Relaxed structures: IrGe2

Films of IrGe2 with (110) faces were cut to different thicknesses. Each has the bulk's composition, and bare surfaces. The in-plane lattice was held at the bulk's, and all atoms relaxed.

The (110) surface of IrGe2 (Fm-3m), 4.2 Å film, relaxed in r2SCAN:
6
Lattice="4.1856 0 0 0 5.9193 0 0 0 15.0883" pbc="T T F"
Ge 0 1.531 6.552
Ir 2.093 2.96 6.604
Ge 0 4.388 6.552
Ir 0 0 8.484
Ge 2.093 1.429 8.537
Ge 2.093 4.491 8.537

The (110) surface of IrGe2 (Fm-3m), 4.2 Å film, relaxed in PBEsol:
6
Lattice="4.1767 0 0 0 5.9067 0 0 0 15.0883" pbc="T T F"
Ge 0 1.532 6.549
Ge 0 4.375 6.549
Ir 2.088 2.953 6.605
Ir 0 0 8.483
Ge 2.088 1.421 8.539
Ge 2.088 4.485 8.539

The (110) surface of IrGe2 (Fm-3m), 8.4 Å film, relaxed in r2SCAN:
12
Lattice="4.1856 0 0 0 5.9193 0 0 0 19.265" pbc="T T F"
Ge 0 1.551 6.539
Ge 0 4.368 6.539
Ir 2.093 2.96 6.566
Ir 0 0 8.555
Ge 2.093 1.486 8.575
Ge 2.093 4.433 8.575
Ge 0 1.474 10.69
Ir 2.093 2.96 10.71
Ge 0 4.446 10.69
Ir 0 0 12.699
Ge 2.093 1.408 12.726
Ge 2.093 4.511 12.726

The (110) surface of IrGe2 (Fm-3m), 8.4 Å film, relaxed in PBEsol:
12
Lattice="4.1767 0 0 0 5.9067 0 0 0 19.265" pbc="T T F"
Ge 0 1.551 6.545
Ge 0 4.356 6.545
Ir 2.088 2.953 6.571
Ir 0 0 8.559
Ge 2.088 1.481 8.583
Ge 2.088 4.426 8.583
Ge 0 1.473 10.682
Ir 2.088 2.953 10.706
Ge 0 4.434 10.682
Ir 0 0 12.694
Ge 2.088 1.403 12.72
Ge 2.088 4.504 12.72

The (110) surface of IrGe2 (Fm-3m), 12.5 Å film, relaxed in r2SCAN:
18
Lattice="4.1856 0 0 0 5.9193 0 0 0 23.4417" pbc="T T F"
Ge 0 1.563 6.56
Ir 2.093 2.96 6.582
Ge 0 4.356 6.56
Ir 0 0 8.526
Ge 2.093 1.47 8.588
Ge 2.093 4.449 8.588
Ge 0 1.482 10.686
Ir 2.093 2.96 10.652
Ge 0 4.438 10.686
Ir 0 0 12.789
Ge 2.093 1.478 12.756
Ge 2.093 4.441 12.756
Ge 0 1.49 14.854
Ir 2.093 2.96 14.916
Ge 0 4.43 14.854
Ir 0 0 16.86
Ge 2.093 1.397 16.882
Ge 2.093 4.523 16.882

The (110) surface of IrGe2 (Fm-3m), 12.5 Å film, relaxed in PBEsol:
18
Lattice="4.1767 0 0 0 5.9067 0 0 0 23.4417" pbc="T T F"
Ge 0 1.557 6.565
Ir 2.088 2.953 6.589
Ge 0 4.349 6.565
Ir 0 0 8.538
Ge 2.088 1.467 8.596
Ge 2.088 4.44 8.596
Ge 0 1.479 10.685
Ir 2.088 2.953 10.659
Ge 0 4.428 10.685
Ir 0 0 12.783
Ge 2.088 1.474 12.756
Ge 2.088 4.432 12.756
Ge 0 1.487 14.846
Ge 0 4.42 14.846
Ir 2.088 2.953 14.904
Ir 0 0 16.853
Ge 2.088 1.396 16.877
Ge 2.088 4.511 16.877

The (110) surface of IrGe2 (Fm-3m), 16.7 Å film, relaxed in r2SCAN:
24
Lattice="4.1856 0 0 0 5.9193 0 0 0 27.6184" pbc="T T F"
Ge 0 1.568 6.562
Ir 2.093 2.96 6.579
Ge 0 4.351 6.562
Ir 0 0 8.51
Ge 2.093 1.468 8.59
Ge 2.093 4.452 8.59
Ir 2.093 2.96 10.647
Ge 0 1.483 10.689
Ge 0 4.436 10.689
Ir 0 0 12.761
Ge 2.093 1.481 12.765
Ge 2.093 4.438 12.765
Ge 0 1.478 14.853
Ir 2.093 2.96 14.858
Ge 0 4.441 14.853
Ge 2.093 1.476 16.929
Ge 2.093 4.443 16.929
Ir 0 0 16.972
Ge 0 1.492 19.029
Ge 0 4.427 19.029
Ir 2.093 2.96 19.108
Ir 0 0 21.04
Ge 2.093 1.391 21.057
Ge 2.093 4.528 21.057

The (110) surface of IrGe2 (Fm-3m), 16.7 Å film, relaxed in PBEsol:
24
Lattice="4.1767 0 0 0 5.9067 0 0 0 27.6184" pbc="T T F"
Ge 0 1.56 6.566
Ir 2.088 2.953 6.585
Ge 0 4.346 6.566
Ir 0 0 8.524
Ge 2.088 1.466 8.6
Ge 2.088 4.44 8.6
Ge 0 1.478 10.689
Ir 2.088 2.953 10.655
Ge 0 4.429 10.689
Ir 0 0 12.765
Ge 2.088 1.476 12.764
Ge 2.088 4.43 12.764
Ge 0 1.477 14.854
Ir 2.088 2.953 14.853
Ge 0 4.43 14.854
Ge 2.088 1.475 16.929
Ge 2.088 4.432 16.929
Ir 0 0 16.963
Ge 0 1.487 19.019
Ge 0 4.42 19.019
Ir 2.088 2.953 19.095
Ir 0 0 21.034
Ge 2.088 1.393 21.052
Ge 2.088 4.514 21.052
